Relaxed structures: P4/mmm TiAl(101) on Pm-3m Ca3PN(100)

10 cells of TiAl(101) on 6 of Ca3PN(100), with [10-1] along [010]; the film is strained by +0.4% and −4.8% in the plane and +0.7% along its normal. The learned potential PET-MAD placed the film on the substrate, for up to three pairs of terminations. DFT then relaxed up to 6 Å on each side of the interface, with the rest of the substrate held and the rest of the film rigid, and the same atoms of each slab alone.

The interface (50 Al, 90 Ca, 30 N, 30 P and 50 Ti atoms), relaxed in r2SCAN+rVV10:
250
Lattice="-9.3948 0 0 0 -14.0923 0 0 0 48" pbc="T T F"
Ca -3.041 -9.396 6.53
Ca -3.041 -4.698 6.53
Ca -3.041 -0.001 6.53
N -2.438 -11.749 6.624
N -2.438 -7.051 6.624
N -2.438 -2.354 6.624
Ca -0.342 -11.745 6.993
Ca -0.342 -7.047 6.993
Ca -0.342 -2.35 6.993
Ca -6.713 -11.745 8.815
Ca -3.012 -11.746 8.82
P -9.216 -9.394 8.8
Ca -6.713 -7.048 8.815
Ca -3.012 -7.048 8.82
P -9.216 -4.697 8.8
Ca -6.713 -2.35 8.815
Ca -3.012 -2.351 8.82
P -9.216 0 8.8
P -4.734 -9.398 9.103
P -4.734 -4.7 9.103
P -4.734 -0.003 9.103
Ca -0.01 -11.747 10.908
Ca -0.01 -7.05 10.908
Ca -0.01 -2.352 10.908
N -7.024 -11.746 11.078
N -2.355 -11.746 11.124
Ca -7.08 -9.397 11.104
Ca -2.278 -9.398 11.085
N -7.024 -7.049 11.078
N -2.355 -7.048 11.124
Ca -7.08 -4.7 11.104
Ca -2.278 -4.7 11.085
N -7.024 -2.351 11.078
N -2.355 -2.351 11.124
Ca -7.08 -0.002 11.104
Ca -2.278 -0.003 11.085
Ca -4.696 -11.749 11.389
Ca -4.696 -7.052 11.389
Ca -4.696 -2.354 11.389
Ca -7.046 -11.744 13.46
Ca -2.349 -11.744 13.46
P -4.697 -9.395 13.46
P 0 -9.395 13.46
Ca -7.046 -7.046 13.46
Ca -2.349 -7.046 13.46
P -4.697 -4.697 13.46
P 0 -4.697 13.46
Ca -7.046 -2.349 13.46
Ca -2.349 -2.349 13.46
P -4.697 0 13.46
P 0 0 13.46
N -7.046 -11.744 15.808
Ca -4.697 -11.744 15.808
N -2.349 -11.744 15.808
Ca 0 -11.744 15.808
Ca -7.046 -9.395 15.808
Ca -2.349 -9.395 15.808
N -7.046 -7.046 15.808
Ca -4.697 -7.046 15.808
N -2.349 -7.046 15.808
Ca 0 -7.046 15.808
Ca -7.046 -4.697 15.808
Ca -2.349 -4.697 15.808
N -7.046 -2.349 15.808
Ca -4.697 -2.349 15.808
N -2.349 -2.349 15.808
Ca 0 -2.349 15.808
Ca -7.046 0 15.808
Ca -2.349 0 15.808
Ca -7.046 -11.744 18.157
Ca -2.349 -11.744 18.157
P -4.697 -9.395 18.157
P 0 -9.395 18.157
Ca -7.046 -7.046 18.157
Ca -2.349 -7.046 18.157
P -4.697 -4.697 18.157
P 0 -4.697 18.157
Ca -7.046 -2.349 18.157
Ca -2.349 -2.349 18.157
P -4.697 0 18.157
P 0 0 18.157
N -7.046 -11.744 20.506
Ca -4.697 -11.744 20.506
N -2.349 -11.744 20.506
Ca 0 -11.744 20.506
Ca -7.046 -9.395 20.506
Ca -2.349 -9.395 20.506
N -7.046 -7.046 20.506
Ca -4.697 -7.046 20.506
N -2.349 -7.046 20.506
Ca 0 -7.046 20.506
Ca -7.046 -4.697 20.506
Ca -2.349 -4.697 20.506
N -7.046 -2.349 20.506
Ca -4.697 -2.349 20.506
N -2.349 -2.349 20.506
Ca 0 -2.349 20.506
Ca -7.046 0 20.506
Ca -2.349 0 20.506
Ca -7.046 -11.744 22.855
Ca -2.349 -11.744 22.855
P -4.697 -9.395 22.855
P 0 -9.395 22.855
Ca -7.046 -7.046 22.855
Ca -2.349 -7.046 22.855
P -4.697 -4.697 22.855
P 0 -4.697 22.855
Ca -7.046 -2.349 22.855
Ca -2.349 -2.349 22.855
P -4.697 0 22.855
P 0 0 22.855
Ca -0.021 -11.994 24.978
Ca -0.019 -6.824 24.976
Ca -9.391 -2.337 24.964
N -7.08 -7.043 25.147
Ca -6.886 -4.697 25.052
N -7.027 -2.36 25.146
N -7.098 -11.741 25.203
Ca -7.253 -9.395 25.153
Ca -2.075 -9.401 25.168
Ca -6.909 -0.004 25.189
N -2.332 -7.072 25.348
Ca -2.531 -4.708 25.329
N -2.329 -2.349 25.35
Ca -2.538 -14.076 25.35
N -2.336 -11.72 25.386
Ca -4.689 -7.261 25.41
Ca -4.684 -2.337 25.362
Ca -4.713 -11.546 25.484
P -9.362 -4.696 27.087
P -9.358 -0.016 27.115
P -0.034 -9.367 27.216
Ca -7.285 -6.944 27.316
P -4.908 -14.074 27.447
Ca -7.411 -11.696 27.421
P -4.925 -4.824 27.391
Ca -7.278 -2.479 27.396
Ca -1.738 -2.329 27.62
Ca -1.806 -11.744 27.71
P -5.398 -9.385 27.692
Ca -1.832 -7.024 27.669
Ca -4.715 -2.483 29.335
Ca -4.961 -11.956 29.582
Ca -8.046 -9 29.648
Ca -4.933 -7.008 29.58
Ca -8.047 -0.304 29.625
Ca -8.163 -4.654 29.655
N -6.992 -2.5 29.816
N -7.174 -6.813 30.788
N -7.11 -12.45 30.885
Ti -6.681 -2.551 31.632
Al -8.848 -12.386 31.956
Al -4.151 -9.605 32.012
Al -8.848 -6.82 31.962
Al -4.17 -3.988 32.119
Al -4.162 -1.143 32.144
Ti -6.495 -13.793 32.239
Ti -1.763 -13.809 32.202
Ti -6.517 -11.044 32.181
Ti -1.777 -11.01 32.222
Ti -1.77 -8.202 32.209
Ti -6.481 -8.143 32.243
Ti -6.514 -5.442 32.193
Ti -1.766 -5.406 32.215
Ti -1.834 -2.563 32.232
Al -4.087 -12.421 32.319
Al -8.861 -9.623 32.325
Al -4.093 -6.782 32.325
Al -8.9 -1.148 32.326
Al -8.897 -3.968 32.358
Al -5.758 -3.96 34.445
Ti -3.406 -13.861 34.522
Ti -8.104 -13.811 34.538
Al -5.732 -12.421 34.52
Al -1.057 -12.422 34.502
Ti -8.093 -11.029 34.517
Ti -3.393 -11.002 34.533
Al -5.746 -9.61 34.502
Al -1.05 -9.606 34.523
Ti -8.096 -8.187 34.521
Ti -3.401 -8.211 34.522
Al -5.731 -6.779 34.529
Al -1.063 -6.797 34.504
Ti -8.103 -5.415 34.525
Ti -3.402 -5.349 34.527
Al -1.047 -3.969 34.523
Ti -8.087 -2.559 34.54
Ti -3.385 -2.564 34.538
Al -5.755 -1.173 34.465
Al -1.048 -1.153 34.517
Ti -4.986 -13.835 36.839
Ti -0.289 -13.835 36.839
Al -7.335 -12.426 36.839
Al -2.638 -12.426 36.839
Ti -4.986 -11.017 36.839
Ti -0.289 -11.017 36.839
Al -7.335 -9.607 36.839
Al -2.638 -9.607 36.839
Ti -4.986 -8.198 36.839
Ti -0.289 -8.198 36.839
Al -7.335 -6.789 36.839
Al -2.638 -6.789 36.839
Ti -4.986 -5.38 36.839
Ti -0.289 -5.38 36.839
Al -7.335 -3.971 36.839
Al -2.638 -3.971 36.839
Ti -4.986 -2.561 36.839
Ti -0.289 -2.561 36.839
Al -7.335 -1.152 36.839
Al -2.638 -1.152 36.839
Ti -6.565 -13.837 39.144
Ti -1.868 -13.837 39.144
Ti -6.565 -11.019 39.144
Ti -1.868 -11.019 39.144
Ti -6.565 -8.2 39.144
Ti -1.868 -8.2 39.144
Ti -6.565 -5.382 39.144
Ti -1.868 -5.382 39.144
Ti -6.565 -2.564 39.144
Ti -1.868 -2.564 39.144
Al -8.912 -12.427 39.161
Al -4.215 -12.427 39.161
Al -8.912 -9.609 39.161
Al -4.215 -9.609 39.161
Al -8.912 -6.79 39.161
Al -4.215 -6.79 39.161
Al -8.912 -3.972 39.161
Al -4.215 -3.972 39.161
Al -8.912 -1.153 39.161
Al -4.215 -1.153 39.161
Ti -8.152 -13.84 41.434
Ti -3.455 -13.84 41.434
Ti -8.152 -11.022 41.434
Ti -3.455 -11.022 41.434
Ti -8.152 -8.203 41.434
Ti -3.455 -8.203 41.434
Ti -8.152 -5.385 41.434
Ti -3.455 -5.385 41.434
Ti -8.152 -2.566 41.434
Ti -3.455 -2.566 41.434
Al -5.789 -12.431 41.575
Al -1.091 -12.431 41.575
Al -5.789 -9.613 41.575
Al -1.091 -9.613 41.575
Al -5.789 -6.794 41.575
Al -1.091 -6.794 41.575
Al -5.789 -3.976 41.575
Al -1.091 -3.976 41.575
Al -5.789 -1.157 41.575
Al -1.091 -1.157 41.575

The strained slab of P4/mmm TiAl(101) alone (50 Al and 50 Ti atoms), relaxed in r2SCAN+rVV10:
100
Lattice="-9.3948 0 0 0 -14.0923 0 0 0 23.04" pbc="T T F"
Al -8.916 -12.431 6.797
Al -4.218 -12.431 6.798
Al -8.916 -9.612 6.797
Al -4.218 -9.612 6.797
Al -8.916 -6.794 6.797
Al -4.218 -6.794 6.798
Al -8.916 -3.975 6.797
Al -4.218 -3.975 6.797
Al -8.916 -1.157 6.797
Al -4.218 -1.157 6.797
Ti -6.558 -13.84 6.951
Ti -1.86 -13.84 6.951
Ti -6.557 -11.021 6.951
Ti -1.86 -11.021 6.951
Ti -6.557 -8.203 6.951
Ti -1.86 -8.203 6.951
Ti -6.557 -5.384 6.951
Ti -1.86 -5.384 6.951
Ti -6.558 -2.566 6.951
Ti -1.86 -2.566 6.951
Ti -8.136 -13.839 9.204
Ti -3.438 -13.839 9.204
Al -5.779 -12.43 9.2
Al -1.081 -12.43 9.2
Ti -8.136 -11.02 9.204
Ti -3.438 -11.02 9.204
Al -5.779 -9.611 9.2
Al -1.082 -9.611 9.2
Ti -8.136 -8.202 9.204
Ti -3.438 -8.202 9.204
Al -5.779 -6.793 9.2
Al -1.082 -6.793 9.2
Ti -8.136 -5.384 9.204
Ti -3.438 -5.384 9.204
Al -5.779 -3.975 9.2
Al -1.082 -3.975 9.2
Ti -8.136 -2.565 9.204
Ti -3.438 -2.565 9.204
Al -5.779 -1.156 9.2
Al -1.082 -1.156 9.2
Ti -5.016 -13.839 11.523
Ti -0.318 -13.839 11.523
Al -7.364 -12.429 11.523
Al -2.667 -12.429 11.523
Ti -5.016 -11.02 11.523
Ti -0.318 -11.02 11.523
Al -7.364 -9.611 11.523
Al -2.667 -9.611 11.523
Ti -5.016 -8.202 11.523
Ti -0.318 -8.202 11.523
Al -7.364 -6.792 11.523
Al -2.667 -6.792 11.523
Ti -5.016 -5.383 11.523
Ti -0.318 -5.383 11.523
Al -7.364 -3.974 11.523
Al -2.667 -3.974 11.523
Ti -5.016 -2.565 11.523
Ti -0.318 -2.565 11.523
Al -7.364 -1.156 11.523
Al -2.667 -1.156 11.523
Ti -6.594 -13.841 13.828
Ti -1.897 -13.841 13.828
Al -8.942 -12.43 13.845
Al -4.244 -12.43 13.845
Ti -6.594 -11.022 13.828
Ti -1.897 -11.022 13.828
Al -8.942 -9.612 13.845
Al -4.244 -9.612 13.845
Ti -6.594 -8.204 13.828
Ti -1.897 -8.204 13.828
Al -8.942 -6.793 13.845
Al -4.244 -6.793 13.845
Ti -6.594 -5.385 13.828
Ti -1.897 -5.385 13.828
Al -8.942 -3.975 13.845
Al -4.244 -3.975 13.845
Ti -6.594 -2.567 13.828
Ti -1.897 -2.567 13.828
Al -8.942 -1.157 13.845
Al -4.244 -1.157 13.845
Ti -8.182 -13.844 16.118
Ti -3.485 -13.844 16.118
Ti -8.182 -11.025 16.118
Ti -3.485 -11.025 16.118
Ti -8.182 -8.207 16.118
Ti -3.485 -8.207 16.118
Ti -8.182 -5.388 16.118
Ti -3.485 -5.388 16.118
Ti -8.182 -2.57 16.118
Ti -3.485 -2.57 16.118
Al -5.818 -12.434 16.259
Al -1.121 -12.434 16.259
Al -5.818 -9.616 16.259
Al -1.121 -9.616 16.259
Al -5.818 -6.797 16.259
Al -1.121 -6.797 16.259
Al -5.818 -3.979 16.259
Al -1.121 -3.979 16.259
Al -5.818 -1.16 16.259
Al -1.121 -1.16 16.259

The interface (50 Al, 90 Ca, 30 N, 30 P and 50 Ti atoms), relaxed in r2SCAN+rVV10:
250
Lattice="-9.3948 0 0 0 -14.0923 0 0 0 48" pbc="T T F"
Ca -1.992 -11.744 6.578
Ca -1.992 -7.046 6.578
Ca -1.992 -2.349 6.578
P -0.387 -9.401 6.942
P -0.387 -4.703 6.942
P -0.387 -0.006 6.942
Ca -7.16 -9.398 8.221
Ca -7.16 -4.7 8.221
Ca -7.16 -0.003 8.221
Ca -9.29 -11.75 8.698
Ca -9.29 -7.052 8.698
Ca -9.29 -2.355 8.698
N -2.506 -11.747 8.833
N -2.506 -7.05 8.833
N -2.506 -2.353 8.833
N -6.971 -11.745 8.868
N -6.971 -7.047 8.868
N -6.971 -2.35 8.868
Ca -2.227 -9.398 9.1
Ca -2.227 -4.7 9.1
Ca -2.227 -0.003 9.1
Ca -4.748 -11.744 9.431
Ca -4.748 -7.047 9.431
Ca -4.748 -2.349 9.431
Ca -7.264 -11.744 11.176
Ca -7.264 -7.047 11.176
Ca -7.264 -2.349 11.176
Ca -2.212 -11.746 11.274
Ca -2.212 -7.049 11.274
Ca -2.212 -2.351 11.274
P -4.595 -14.09 11.352
P -0.056 -14.09 11.38
P -4.595 -9.393 11.352
P -0.056 -9.392 11.38
P -4.595 -4.695 11.352
P -0.056 -4.695 11.38
N -7.046 -11.744 13.578
Ca -4.697 -11.744 13.578
N -2.349 -11.744 13.578
Ca 0 -11.744 13.578
Ca -7.046 -9.395 13.578
Ca -2.349 -9.395 13.578
N -7.046 -7.046 13.578
Ca -4.697 -7.046 13.578
N -2.349 -7.046 13.578
Ca 0 -7.046 13.578
Ca -7.046 -4.697 13.578
Ca -2.349 -4.697 13.578
N -7.046 -2.349 13.578
Ca -4.697 -2.349 13.578
N -2.349 -2.349 13.578
Ca 0 -2.349 13.578
Ca -7.046 0 13.578
Ca -2.349 0 13.578
Ca -7.046 -11.744 15.927
Ca -2.349 -11.744 15.927
P -4.697 -9.395 15.927
P 0 -9.395 15.927
Ca -7.046 -7.046 15.927
Ca -2.349 -7.046 15.927
P -4.697 -4.697 15.927
P 0 -4.697 15.927
Ca -7.046 -2.349 15.927
Ca -2.349 -2.349 15.927
P -4.697 0 15.927
P 0 0 15.927
N -7.046 -11.744 18.276
Ca -4.697 -11.744 18.276
N -2.349 -11.744 18.276
Ca 0 -11.744 18.276
Ca -7.046 -9.395 18.276
Ca -2.349 -9.395 18.276
N -7.046 -7.046 18.276
Ca -4.697 -7.046 18.276
N -2.349 -7.046 18.276
Ca 0 -7.046 18.276
Ca -7.046 -4.697 18.276
Ca -2.349 -4.697 18.276
N -7.046 -2.349 18.276
Ca -4.697 -2.349 18.276
N -2.349 -2.349 18.276
Ca 0 -2.349 18.276
Ca -7.046 0 18.276
Ca -2.349 0 18.276
Ca -7.046 -11.744 20.624
Ca -2.349 -11.744 20.624
P -4.697 -9.395 20.624
P 0 -9.395 20.624
Ca -7.046 -7.046 20.624
Ca -2.349 -7.046 20.624
P -4.697 -4.697 20.624
P 0 -4.697 20.624
Ca -7.046 -2.349 20.624
Ca -2.349 -2.349 20.624
P -4.697 0 20.624
P 0 0 20.624
N -7.046 -11.744 22.973
Ca -4.697 -11.744 22.973
N -2.349 -11.744 22.973
Ca 0 -11.744 22.973
Ca -7.046 -9.395 22.973
Ca -2.349 -9.395 22.973
N -7.046 -7.046 22.973
Ca -4.697 -7.046 22.973
N -2.349 -7.046 22.973
Ca 0 -7.046 22.973
Ca -7.046 -4.697 22.973
Ca -2.349 -4.697 22.973
N -7.046 -2.349 22.973
Ca -4.697 -2.349 22.973
N -2.349 -2.349 22.973
Ca 0 -2.349 22.973
Ca -7.046 0 22.973
Ca -2.349 0 22.973
P -4.769 -9.395 25.103
P -9.158 -9.392 25.205
P -9.224 -4.672 25.211
P -4.785 -4.634 25.225
Ca -6.849 -2.351 25.22
P -4.786 -0.063 25.226
P -9.225 -0.02 25.211
Ca -6.82 -11.717 25.264
Ca -6.821 -7.07 25.264
Ca -2.59 -2.35 25.378
Ca -2.913 -11.792 25.557
Ca -2.914 -6.999 25.558
Ca -0.135 -11.733 26.876
Ca -0.136 -7.049 26.877
Ca -0.031 -2.344 26.978
Ca -6.923 -14.057 27.39
Ca -6.639 -9.392 27.378
Ca -6.918 -4.732 27.388
N -7.146 -2.347 27.552
N -7.184 -11.723 27.7
N -7.186 -7.063 27.699
N -2.225 -2.345 27.738
N -2.315 -11.782 27.823
N -2.314 -7.004 27.823
Ca -4.579 -2.342 27.813
Ca -2.271 -9.394 28.584
Ca -4.556 -11.945 28.722
Ca -4.55 -6.836 28.726
Ca -2.106 -4.546 28.693
Ca -2.106 -0.139 28.692
Ca -8.094 -11.4 29.704
Ca -8.091 -7.382 29.703
Ca -7.385 -2.362 29.716
P -4.882 -9.39 30.047
P -4.927 -4.169 30.014
P -4.926 -0.518 30.014
Ti -4.048 -2.341 31.663
Al -1.633 -12.163 31.822
Al -1.633 -6.611 31.822
Al -6.456 -9.388 31.944
Ti -3.984 -13.566 32.023
Ti -4.007 -10.765 32.043
Al -1.626 -9.387 32
Ti -4.007 -8.011 32.044
Ti -3.984 -5.208 32.023
Al -1.656 -3.714 32.021
Al -1.657 -0.967 32.023
Al -6.382 -12.204 32.101
Al -6.38 -6.571 32.101
Al -6.402 -3.836 32.077
Al -6.406 -0.845 32.065
Ti -8.727 -13.61 32.246
Ti -8.726 -5.162 32.243
Ti -8.697 -10.788 32.407
Ti -8.696 -7.986 32.407
Ti -8.676 -2.34 32.363
Al -3.296 -3.724 34.31
Ti -5.636 -2.34 34.342
Al -3.296 -0.958 34.31
Ti -5.647 -13.614 34.408
Ti -0.976 -13.616 34.403
Al -3.314 -12.198 34.374
Ti -5.67 -10.779 34.391
Ti -0.986 -10.8 34.423
Al -3.306 -9.387 34.39
Ti -5.67 -7.997 34.391
Ti -0.986 -7.974 34.422
Al -3.313 -6.576 34.374
Ti -5.646 -5.161 34.41
Ti -0.975 -5.158 34.401
Al -7.995 -12.233 34.514
Al -7.995 -6.541 34.514
Al -7.986 -3.77 34.506
Ti -0.934 -2.341 34.457
Al -7.987 -0.912 34.506
Al -8.012 -9.387 34.555
Ti -7.235 -13.615 36.746
Ti -2.537 -13.615 36.746
Al -4.886 -12.206 36.746
Al -0.189 -12.206 36.746
Ti -7.235 -10.796 36.746
Ti -2.537 -10.796 36.746
Al -4.886 -9.387 36.746
Al -0.189 -9.387 36.746
Ti -7.235 -7.978 36.746
Ti -2.537 -7.978 36.746
Al -4.886 -6.569 36.746
Al -0.189 -6.569 36.746
Ti -7.235 -5.16 36.746
Ti -2.537 -5.16 36.746
Al -4.886 -3.75 36.746
Al -0.189 -3.75 36.746
Ti -7.235 -2.341 36.746
Ti -2.537 -2.341 36.746
Al -4.886 -0.932 36.746
Al -0.189 -0.932 36.746
Ti -8.813 -13.617 39.051
Ti -4.116 -13.617 39.051
Al -6.463 -12.207 39.069
Al -1.766 -12.207 39.069
Ti -8.813 -10.799 39.051
Ti -4.116 -10.799 39.051
Al -6.463 -9.388 39.069
Al -1.766 -9.388 39.069
Ti -8.813 -7.98 39.051
Ti -4.116 -7.98 39.051
Al -6.463 -6.57 39.069
Al -1.766 -6.57 39.069
Ti -8.813 -5.162 39.051
Ti -4.116 -5.162 39.051
Al -6.463 -3.751 39.069
Al -1.766 -3.751 39.069
Ti -8.813 -2.343 39.051
Ti -4.116 -2.343 39.051
Al -6.463 -0.933 39.069
Al -1.766 -0.933 39.069
Ti -5.703 -13.62 41.341
Ti -1.006 -13.62 41.341
Ti -5.703 -10.802 41.341
Ti -1.006 -10.802 41.341
Ti -5.703 -7.983 41.341
Ti -1.006 -7.983 41.341
Ti -5.703 -5.165 41.341
Ti -1.006 -5.165 41.341
Ti -5.703 -2.346 41.341
Ti -1.006 -2.346 41.341
Al -8.037 -12.211 41.483
Al -3.34 -12.211 41.483
Al -8.037 -9.392 41.483
Al -3.34 -9.392 41.483
Al -8.037 -6.574 41.483
Al -3.34 -6.574 41.483
Al -8.037 -3.755 41.483
Al -3.34 -3.755 41.483
Al -8.037 -0.937 41.483
Al -3.34 -0.937 41.483
